Relaxed surfaces of MgMnZnO4 (P4122)

Miller indices refer to the conventional cell with roughly a = 5.9 Å, c = 8.3 Å. A slab's termination, or an adsorbate's site, needn't be the most stable one. Unless it was free, the lattice is the bulk crystal's, which may come from another functional.

A (110) slab with OH added as an adsorbate (1 H, 8 Mg, 8 Mn, 33 O and 8 Zn atoms, net moment 1 μB), relaxed in r2SCAN with the first 29 atoms held:
58
Lattice="8.225 0 0 0 8.3053 0 0 0 22.6253" pbc="T T F"
O 6.29 0.94 6.732
O 3.829 7.367 6.732
O 8.109 2.844 6.871
O 2.006 5.462 6.87
O 1.836 0.859 6.997
Mg 6.17 3.1 6.997
Mg 3.944 5.205 6.996
O 0.057 7.447 6.997
Zn 4.067 1.028 7.077
Mn 8.152 1.048 7.089
O 4.137 3.087 7.121
O 5.978 5.219 7.122
Mn 1.962 7.257 7.089
Zn 6.03 7.286 7.083
Zn 0.945 4.154 7.815
O 8.159 0.965 8.889
O 1.955 7.339 8.889
Mn 4.024 3.142 9.031
O 5.941 3.244 9.008
O 4.173 5.061 9.008
Mn 6.09 5.163 9.03
Mg 1.949 1.088 9.082
O 3.977 1.305 9.056
O 6.137 7.001 9.057
Mg 8.165 7.217 9.081
O 2.118 3.158 9.15
O 7.997 5.148 9.15
Zn 7.114 2.108 10.062
Zn 3.001 6.197 10.063
Mg 4.029 1.002 11.02
O 3.879 3.127 10.971
O 6.228 5.133 10.968
O 2.006 1.298 11.066
Mn 1.973 3.135 11.094
O 0.056 3.238 11.12
O 1.813 5.051 11.103
Mn 8.132 5.159 11.087
O 8.064 6.992 11.075
Mg 5.996 7.186 11.061
O 6.07 0.951 11.224
O 4.022 7.311 11.296
Zn 5.07 4.115 12.228
Zn 1.893 0.997 13.023
Mn 6.08 1.045 13.009
O 1.871 3.087 13
O 0.008 5.207 13.003
Zn 8.164 7.273 13.05
O 4.182 0.831 13.077
Mg 8.056 3.11 13.132
Mg 2.028 5.245 13.094
O 4 5.486 13.107
O 6.103 2.843 13.234
O 5.994 7.453 13.163
Mn 4.056 7.258 13.31
O 7.927 0.962 13.382
O 2.132 7.357 13.398
O 4.173 7.357 15.098
H 5.107 7.244 15.323

A (110) slab with OH added as an adsorbate (1 H, 8 Mg, 8 Mn, 33 O and 8 Zn atoms, net moment 1 μB), relaxed in r2SCAN with the first 29 atoms held:
58
Lattice="8.225 0 0 0 8.3053 0 0 0 22.6253" pbc="T T F"
O 6.29 0.94 6.732
O 3.829 7.367 6.732
O 8.109 2.844 6.871
O 2.006 5.462 6.87
O 1.836 0.859 6.997
Mg 6.17 3.1 6.997
Mg 3.944 5.205 6.996
O 0.057 7.447 6.997
Zn 4.067 1.028 7.077
Mn 8.152 1.048 7.089
O 4.137 3.087 7.121
O 5.978 5.219 7.122
Mn 1.962 7.257 7.089
Zn 6.03 7.286 7.083
Zn 0.945 4.154 7.815
O 8.159 0.965 8.889
O 1.955 7.339 8.889
Mn 4.024 3.142 9.031
O 5.941 3.244 9.008
O 4.173 5.061 9.008
Mn 6.09 5.163 9.03
Mg 1.949 1.088 9.082
O 3.977 1.305 9.056
O 6.137 7.001 9.057
Mg 8.165 7.217 9.081
O 2.118 3.158 9.15
O 7.997 5.148 9.15
Zn 7.114 2.108 10.062
Zn 3.001 6.197 10.063
O 3.886 3.164 10.979
O 6.214 5.146 10.963
Mg 6.099 7.222 11.035
Mg 4.056 1.093 11.054
O 2.039 1.309 11.054
O 0.072 3.223 11.095
Mn 1.979 3.165 11.096
Mn 8.128 5.158 11.09
O 8.099 6.987 11.123
O 6.078 0.962 11.237
O 1.834 5.067 11.164
O 4.086 7.331 11.228
Zn 5.04 4.166 12.3
O 8.136 5.111 12.936
Zn 1.7 1.044 12.952
Mn 6.087 1.05 13.032
O 1.838 3.08 13.007
Mn 4.083 7.246 13.021
O 4.238 0.843 13.137
Mg 8.02 3.104 13.11
O 5.976 7.42 13.136
O 6.091 2.834 13.242
O 2.277 7.492 13.173
Mg 1.977 5.175 13.261
O 3.97 5.474 13.285
Zn 8.01 7.111 13.288
O 7.949 0.927 13.43
O 1.125 6.394 14.76
H 1.562 6.992 15.376

A (110) slab with OH added as an adsorbate (1 H, 8 Mg, 8 Mn, 33 O and 8 Zn atoms, net moment 1 μB), relaxed in r2SCAN with the first 29 atoms held:
58
Lattice="8.225 0 0 0 8.3053 0 0 0 22.6253" pbc="T T F"
O 6.29 0.94 6.732
O 3.829 7.367 6.732
O 8.109 2.844 6.871
O 2.006 5.462 6.87
O 1.836 0.859 6.997
Mg 6.17 3.1 6.997
Mg 3.944 5.205 6.996
O 0.057 7.447 6.997
Zn 4.067 1.028 7.077
Mn 8.152 1.048 7.089
O 4.137 3.087 7.121
O 5.978 5.219 7.122
Mn 1.962 7.257 7.089
Zn 6.03 7.286 7.083
Zn 0.945 4.154 7.815
O 8.159 0.965 8.889
O 1.955 7.339 8.889
Mn 4.024 3.142 9.031
O 5.941 3.244 9.008
O 4.173 5.061 9.008
Mn 6.09 5.163 9.03
Mg 1.949 1.088 9.082
O 3.977 1.305 9.056
O 6.137 7.001 9.057
Mg 8.165 7.217 9.081
O 2.118 3.158 9.15
O 7.997 5.148 9.15
Zn 7.114 2.108 10.062
Zn 3.001 6.197 10.063
Mg 4.043 1.086 11.042
O 3.882 3.154 10.971
O 6.227 5.145 10.969
Mg 6.064 7.216 11.043
O 2.024 1.299 11.058
Mn 1.977 3.139 11.097
O 0.063 3.233 11.101
O 1.83 5.058 11.124
Mn 8.137 5.147 11.095
O 6.055 0.963 11.213
O 8.085 6.995 11.16
O 4.056 7.336 11.222
Zn 5.038 4.157 12.292
Zn 1.833 0.978 13.005
Mn 6.076 1.057 13.006
O 1.853 3.066 12.995
O 0.006 5.141 12.966
Mn 4.026 7.259 13.017
O 4.189 0.86 13.113
Mg 8.041 3.098 13.116
Mg 2.042 5.211 13.15
O 5.947 7.462 13.13
O 6.095 2.845 13.23
O 3.992 5.464 13.245
Zn 8.051 7.184 13.202
O 7.923 0.971 13.278
O 2.226 7.37 13.344
O 8.134 7.092 15.097
H 7.274 6.787 15.415

A (110) slab (8 Mg, 8 Mn, 32 O and 8 Zn atoms), relaxed in r2SCAN with the first 29 atoms held:
56
Lattice="8.225 0 0 0 8.3053 0 0 0 22.6253" pbc="T T F"
O 6.29 0.94 6.732
O 3.829 7.367 6.732
O 8.109 2.844 6.871
O 2.006 5.462 6.87
O 1.836 0.859 6.997
Mg 6.17 3.1 6.997
Mg 3.944 5.205 6.996
O 0.057 7.447 6.997
Zn 4.067 1.028 7.077
Mn 8.152 1.048 7.089
O 4.137 3.087 7.121
O 5.978 5.219 7.122
Mn 1.962 7.257 7.089
Zn 6.03 7.286 7.083
Zn 0.945 4.154 7.815
O 8.159 0.965 8.889
O 1.955 7.339 8.889
Mn 4.024 3.142 9.031
O 5.941 3.244 9.008
O 4.173 5.061 9.008
Mn 6.09 5.163 9.03
Mg 1.949 1.088 9.082
O 3.977 1.305 9.056
O 6.137 7.001 9.057
Mg 8.165 7.217 9.081
O 2.118 3.158 9.15
O 7.997 5.148 9.15
Zn 7.114 2.108 10.062
Zn 3.001 6.197 10.063
Mg 4.054 1.088 11.043
O 3.885 3.158 10.974
O 6.23 5.148 10.975
Mg 6.063 7.217 11.044
O 2.025 1.305 11.07
Mn 1.978 3.142 11.094
O 0.061 3.244 11.117
O 1.829 5.061 11.117
Mn 8.137 5.163 11.095
O 8.09 7.001 11.069
O 6.068 0.966 11.237
O 4.047 7.34 11.236
Zn 5.058 4.153 12.31
Zn 1.935 1.028 13.047
Mn 6.075 1.048 13.036
O 1.866 3.087 13.005
O 0.025 5.219 13.003
Mn 4.04 7.258 13.036
Zn 8.2 7.285 13.041
O 4.166 0.86 13.128
Mg 8.057 3.1 13.129
Mg 2.058 5.204 13.13
O 5.945 7.447 13.129
O 6.118 2.844 13.254
O 3.996 5.462 13.254
O 7.938 0.94 13.393
O 2.173 7.368 13.394

A (110) slab (8 Mg, 8 Mn, 32 O and 8 Zn atoms), relaxed in HSE06+D4 with the first 29 atoms held:
56
Lattice="8.225 0 0 0 8.3053 0 0 0 22.6253" pbc="T T F"
O 6.29 0.94 6.732
O 3.829 7.367 6.732
O 8.109 2.844 6.871
O 2.006 5.462 6.87
O 1.836 0.859 6.997
Mg 6.17 3.1 6.997
Mg 3.944 5.205 6.996
O 0.057 7.447 6.997
Zn 4.067 1.028 7.077
Mn 8.152 1.048 7.089
O 4.137 3.087 7.121
O 5.978 5.219 7.122
Mn 1.962 7.257 7.089
Zn 6.03 7.286 7.083
Zn 0.945 4.154 7.815
O 8.159 0.965 8.889
O 1.955 7.339 8.889
Mn 4.024 3.142 9.031
O 5.941 3.244 9.008
O 4.173 5.061 9.008
Mn 6.09 5.163 9.03
Mg 1.949 1.088 9.082
O 3.977 1.305 9.056
O 6.137 7.001 9.057
Mg 8.165 7.217 9.081
O 2.118 3.158 9.15
O 7.997 5.148 9.15
Zn 7.114 2.108 10.062
Zn 3.001 6.197 10.063
Mg 4.052 1.089 11.028
O 3.874 3.157 10.956
O 6.241 5.148 10.956
Mg 6.062 7.217 11.027
O 2.028 1.319 11.053
Mn 1.976 3.145 11.075
O 0.073 3.25 11.097
O 1.817 5.055 11.097
Mn 8.139 5.161 11.074
O 8.086 6.986 11.053
O 6.064 0.957 11.224
O 4.051 7.348 11.225
Zn 5.058 4.152 12.294
Zn 1.915 1.025 13.014
Mn 6.076 1.042 13.008
O 1.861 3.092 12.971
O 0.028 5.213 12.972
Mn 4.039 7.263 13.009
Zn 8.182 7.273 13.019
O 4.181 0.855 13.1
Mg 8.057 3.104 13.095
Mg 2.058 5.203 13.094
O 5.938 7.45 13.1
O 6.129 2.83 13.217
O 3.987 5.475 13.217
O 7.93 0.932 13.36
O 2.19 7.372 13.36

A (110) slab with OH added as an adsorbate (1 H, 8 Mg, 8 Mn, 33 O and 8 Zn atoms, net moment 1 μB), relaxed in HSE06+D4 with the first 29 atoms held:
58
Lattice="8.225 0 0 0 8.3053 0 0 0 22.6253" pbc="T T F"
O 6.29 0.94 6.732
O 3.829 7.367 6.732
O 8.109 2.844 6.871
O 2.006 5.462 6.87
O 1.836 0.859 6.997
Mg 6.17 3.1 6.997
Mg 3.944 5.205 6.996
O 0.057 7.447 6.997
Zn 4.067 1.028 7.077
Mn 8.152 1.048 7.089
O 4.137 3.087 7.121
O 5.978 5.219 7.122
Mn 1.962 7.257 7.089
Zn 6.03 7.286 7.083
Zn 0.945 4.154 7.815
O 8.159 0.965 8.889
O 1.955 7.339 8.889
Mn 4.024 3.142 9.031
O 5.941 3.244 9.008
O 4.173 5.061 9.008
Mn 6.09 5.163 9.03
Mg 1.949 1.088 9.082
O 3.977 1.305 9.056
O 6.137 7.001 9.057
Mg 8.165 7.217 9.081
O 2.118 3.158 9.15
O 7.997 5.148 9.15
Zn 7.114 2.108 10.062
Zn 3.001 6.197 10.063
O 6.227 5.149 10.947
Mg 4.05 1.095 11.042
O 2.039 1.323 11.039
O 3.874 3.161 10.961
Mg 6.097 7.224 11.015
O 0.08 3.233 11.078
Mn 1.976 3.164 11.076
O 1.821 5.06 11.139
Mn 8.13 5.156 11.073
O 8.093 6.978 11.103
O 6.069 0.958 11.228
O 4.089 7.339 11.222
Zn 5.039 4.165 12.282
Zn 1.69 1.049 12.931
O 8.15 5.116 12.913
Mn 6.086 1.048 13.009
O 1.835 3.087 12.975
Mn 4.105 7.249 13.001
O 4.243 0.831 13.115
Mg 8.02 3.114 13.08
O 5.973 7.425 13.113
O 2.257 7.473 13.144
O 6.099 2.823 13.212
Mg 1.993 5.167 13.212
Zn 8.021 7.121 13.219
O 3.969 5.483 13.252
O 7.936 0.931 13.393
O 1.212 6.431 14.704
H 1.64 6.999 15.348
